Relaxed structures: Fm-3m Xe(110) on Pnnm InS(101)

5 cells of Xe(110) on 2 of InS(101), with [001] along [10-1]; the film is strained by −1.1% and −2.3% in the plane and +2.2% along its normal. The learned potential PET-MAD placed the film on the substrate, for up to three pairs of terminations. DFT then relaxed up to 6 Å on each side of the interface, with the rest of the substrate held and the rest of the film rigid, and the same atoms of each slab alone.

The interface (In64S64Xe45), relaxed in r2SCAN+rVV10:
173
Lattice="5.9813 0 0 0 21.3998 0 0 0 56" pbc="T T F"
S 0.596 3.794 6.84
S 0.596 14.494 6.84
S 3.587 1.556 6.882
S 3.587 12.256 6.882
S 0.738 7.026 6.951
S 3.728 9.033 6.954
S 0.738 17.726 6.951
S 3.728 19.733 6.954
In 3.274 6.56 7.089
In 0.283 9.495 7.083
In 3.274 17.26 7.089
In 0.283 20.195 7.083
In 4.133 3.897 7.248
In 4.133 14.597 7.248
In 1.133 1.46 7.251
In 1.133 12.16 7.251
In 0.435 6.563 9.48
In 3.429 9.486 9.488
In 0.435 17.263 9.48
In 3.429 20.186 9.488
S 0.762 1.569 9.848
S 3.756 3.79 9.848
S 0.762 12.269 9.848
S 3.756 14.49 9.848
S 3.869 7.008 9.856
S 0.878 9.044 9.853
S 3.869 17.708 9.856
S 0.878 19.744 9.853
In 4.206 1.359 10.139
In 1.222 3.999 10.15
In 4.206 12.059 10.139
In 1.222 14.699 10.15
In 3.679 6.625 12.413
In 0.689 9.425 12.413
In 3.679 17.325 12.413
In 0.689 20.125 12.413
S 4.036 1.636 12.727
S 1.046 3.714 12.727
S 4.036 12.336 12.727
S 1.046 14.414 12.727
S 1.173 6.986 12.839
S 4.163 9.064 12.839
S 1.173 17.686 12.839
S 4.163 19.764 12.839
In 1.529 1.275 13.154
In 4.52 4.075 13.154
In 1.529 11.975 13.154
In 4.52 14.775 13.154
In 1.065 6.625 15.38
In 4.056 9.425 15.38
In 1.065 17.325 15.38
In 4.056 20.125 15.38
S 1.422 1.636 15.694
S 4.413 3.714 15.694
S 1.422 12.336 15.694
S 4.413 14.414 15.694
S 4.54 6.986 15.806
S 1.549 9.064 15.806
S 4.54 17.686 15.806
S 1.549 19.764 15.806
In 4.896 1.275 16.121
In 1.906 4.075 16.121
In 4.896 11.975 16.121
In 1.906 14.775 16.121
In 4.432 6.625 18.347
In 1.442 9.425 18.347
In 4.432 17.325 18.347
In 1.442 20.125 18.347
S 4.789 1.636 18.661
S 1.798 3.714 18.661
S 4.789 12.336 18.661
S 1.798 14.414 18.661
S 1.925 6.986 18.773
S 4.916 9.064 18.773
S 1.925 17.686 18.773
S 4.916 19.764 18.773
In 2.282 1.275 19.087
In 5.273 4.075 19.087
In 2.282 11.975 19.087
In 5.273 14.775 19.087
In 1.818 6.625 21.314
In 4.809 9.425 21.314
In 1.818 17.325 21.314
In 4.809 20.125 21.314
S 2.175 1.636 21.628
S 5.165 3.714 21.628
S 2.175 12.336 21.628
S 5.165 14.414 21.628
S 5.292 6.986 21.74
S 2.301 9.064 21.74
S 5.292 17.686 21.74
S 2.301 19.764 21.74
In 5.649 1.275 22.054
In 2.658 4.075 22.054
In 5.649 11.975 22.054
In 2.658 14.775 22.054
In 5.124 6.703 24.34
In 2.125 9.358 24.32
In 5.095 17.387 24.302
In 2.14 20.035 24.371
S 5.465 1.663 24.622
S 2.473 3.694 24.619
S 2.585 6.931 24.619
S 5.569 9.141 24.601
S 5.469 12.378 24.622
S 2.472 14.376 24.619
S 2.558 17.586 24.581
S 5.574 19.809 24.628
In 2.916 1.219 24.97
In 5.916 4.139 24.996
In 2.937 11.908 25.003
In 5.927 14.848 25.011
In 2.218 6.801 27.208
In 5.193 9.265 27.198
In 2.162 17.482 27.186
In 5.189 19.952 27.203
In 0.072 1.208 27.362
In 3.07 4.14 27.374
In 0.094 11.912 27.365
In 3.084 14.852 27.365
S 2.709 19.847 27.442
S 2.6 1.674 27.506
S 5.591 3.672 27.521
S 5.742 6.918 27.54
S 2.615 12.387 27.526
S 5.601 14.377 27.532
S 2.752 9.139 27.631
S 5.721 17.631 27.702
Xe 4.099 2.707 31.106
Xe 4.001 6.957 31.114
Xe 4.133 11.248 31.055
Xe 4.085 15.568 31.071
Xe 4.112 19.82 31.137
Xe 1.065 4.854 33.34
Xe 1.073 9.114 33.319
Xe 1.101 13.385 33.309
Xe 1.114 17.671 33.3
Xe 1.099 0.558 33.356
Xe 4.094 15.525 35.538
Xe 4.088 2.7 35.584
Xe 4.062 6.982 35.563
Xe 4.089 11.256 35.569
Xe 4.077 19.792 35.574
Xe 1.094 0.539 37.744
Xe 1.094 4.819 37.744
Xe 1.094 9.099 37.744
Xe 1.094 13.379 37.744
Xe 1.094 17.659 37.744
Xe 4.085 2.679 39.957
Xe 4.085 6.959 39.957
Xe 4.085 11.239 39.957
Xe 4.085 15.519 39.957
Xe 4.085 19.799 39.957
Xe 1.094 0.539 42.17
Xe 1.094 4.819 42.17
Xe 1.094 9.099 42.17
Xe 1.094 13.379 42.17
Xe 1.094 17.659 42.17
Xe 4.077 2.71 44.447
Xe 4.077 6.99 44.447
Xe 4.077 11.27 44.447
Xe 4.077 15.55 44.447
Xe 4.077 19.83 44.447
Xe 1.071 0.556 46.686
Xe 1.071 4.836 46.686
Xe 1.071 9.116 46.686
Xe 1.071 13.396 46.686
Xe 1.071 17.676 46.686
Xe 4.064 2.669 49.027
Xe 4.064 6.949 49.027
Xe 4.064 11.229 49.027
Xe 4.064 15.508 49.027
Xe 4.064 19.788 49.027

The strained slab of Fm-3m Xe(110) alone (Xe45), relaxed in r2SCAN+rVV10:
45
Lattice="5.9813 0 0 0 21.3998 0 0 0 32" pbc="T T F"
Xe 4.073 11.238 6.941
Xe 4.075 19.797 6.946
Xe 4.071 2.679 6.958
Xe 4.068 6.954 6.968
Xe 4.067 15.519 6.972
Xe 1.083 0.535 9.261
Xe 1.079 4.818 9.269
Xe 1.078 9.102 9.257
Xe 1.081 13.378 9.272
Xe 1.081 17.659 9.265
Xe 4.077 2.676 11.502
Xe 4.078 6.965 11.504
Xe 4.078 11.243 11.493
Xe 4.075 15.523 11.505
Xe 4.08 19.791 11.497
Xe 1.095 0.539 13.776
Xe 1.095 4.819 13.776
Xe 1.095 9.099 13.776
Xe 1.095 13.379 13.776
Xe 1.095 17.659 13.776
Xe 4.086 2.679 15.989
Xe 4.086 6.959 15.989
Xe 4.086 11.239 15.989
Xe 4.086 15.519 15.989
Xe 4.086 19.799 15.989
Xe 1.095 0.539 18.202
Xe 1.095 4.819 18.202
Xe 1.095 9.099 18.202
Xe 1.095 13.379 18.202
Xe 1.095 17.659 18.202
Xe 4.079 2.711 20.478
Xe 4.079 6.99 20.478
Xe 4.079 11.271 20.478
Xe 4.079 15.55 20.478
Xe 4.079 19.83 20.478
Xe 1.072 0.557 22.718
Xe 1.072 4.837 22.718
Xe 1.072 9.117 22.718
Xe 1.072 13.396 22.718
Xe 1.072 17.676 22.718
Xe 4.065 2.669 25.059
Xe 4.065 6.949 25.059
Xe 4.065 11.229 25.059
Xe 4.065 15.509 25.059
Xe 4.065 19.789 25.059
